Relaxed point defects in ZrNb5C4 (C2/m)

Each is one defect in a periodic cell, named by the atoms that it adds and removes. Nearby atoms may have rearranged, and its site needn't be the most stable one. Unless it was free, the lattice is the bulk crystal's, which may come from another functional.

One interstitial P atom (C32Nb40PZr8), relaxed in r2SCAN with the lattice free:
81
Lattice="13.8821 0 0.0796 -12.301 -6.3474 -6.2774 -12.301 6.3474 -6.2774" pbc="T T T"
C -22.394 -0.003 -12.063
Nb -20.207 -0.003 -11.598
C -11.131 -1.6 -10.903
C -18.015 -0.003 -10.863
C -11.131 1.594 -10.903
Nb -8.964 -1.615 -10.551
Nb -8.964 1.609 -10.551
Nb -15.845 -0.003 -10.478
Nb -11.551 -0.003 -9.407
Nb -4.569 -1.588 -9.317
Nb -4.569 1.582 -9.317
P -9.284 -0.003 -8.875
Nb -14.141 -1.592 -8.304
Nb -14.141 1.586 -8.304
Nb -7.148 -3.194 -8.246
Nb -7.056 -0.003 -8.163
Nb -7.148 3.188 -8.246
C -12 -1.592 -7.928
C -12 1.586 -7.928
C -5 -3.18 -7.84
C -4.923 -0.003 -7.824
C -5 3.173 -7.84
Nb -9.763 -4.743 -7.252
Nb -9.763 4.737 -7.252
Nb -2.836 -3.18 -7.16
Nb -9.759 -1.586 -7.155
Nb -9.759 1.58 -7.155
Nb -2.836 3.174 -7.16
Nb -2.818 -0.003 -7.146
C -7.585 -4.765 -6.795
C -0.659 -3.177 -6.768
C -0.642 -0.003 -6.761
C -0.659 3.171 -6.768
C -7.585 4.759 -6.795
C -7.562 -1.61 -6.738
C -7.562 1.604 -6.738
Zr -12.319 -3.167 -6.309
Zr -12.319 3.161 -6.309
Zr -5.364 -4.768 -6.215
Zr -5.345 -1.6 -6.197
Zr 1.565 -0.003 -6.19
Zr -5.345 1.594 -6.197
Zr -5.364 4.762 -6.215
C -3.147 -4.764 -5.665
C -10.079 -3.168 -5.728
C -3.134 -1.593 -5.657
C -10.082 -0.003 -5.665
C -3.134 1.587 -5.657
C -10.079 3.162 -5.728
C -3.147 4.758 -5.665
Nb -0.971 -4.76 -5.279
Nb -7.904 -3.196 -5.284
Nb -0.967 -1.592 -5.268
Nb -0.967 1.586 -5.268
Nb -7.904 3.19 -5.284
Nb -0.971 4.754 -5.279
Nb -7.884 -0.003 -5.234
C -5.713 -3.184 -4.582
C 1.206 -1.586 -4.586
C -5.693 -0.003 -4.573
C 1.206 1.58 -4.586
C -5.713 3.178 -4.582
Nb -3.546 -3.181 -4.198
Nb 3.36 -1.607 -4.154
Nb -3.54 -0.003 -4.198
Nb 3.36 1.601 -4.154
Nb -3.546 3.175 -4.198
Nb 0.778 -3.14 -3.113
Nb 0.766 -0.003 -3.112
Nb 0.778 3.134 -3.113
Nb 7.732 -1.593 -3.039
Nb 7.732 1.587 -3.039
Nb -1.851 -1.593 -2.039
Nb 5.147 -0.003 -1.976
Nb -1.851 1.587 -2.039
C 0.325 -1.593 -1.659
C 0.325 1.587 -1.659
C 7.293 -0.003 -1.569
Nb 9.464 -0.003 -0.885
C 11.637 -0.003 -0.495
Zr -0.028 -0.003 -0.063
